Relaxed crystal structures

TmCu4Ge2 (P42/mnm), relaxed in r2SCAN:
{"group": "P4_2/mnm", "cell": {"a": 7.279, "c": 3.908}, "sites": [["Tm", "2a", 0, 0, 0], ["Cu", "8i", 0.1505, 0.5926, 0], ["Ge", "4f", 0.2856, 0.2856, 0]]}
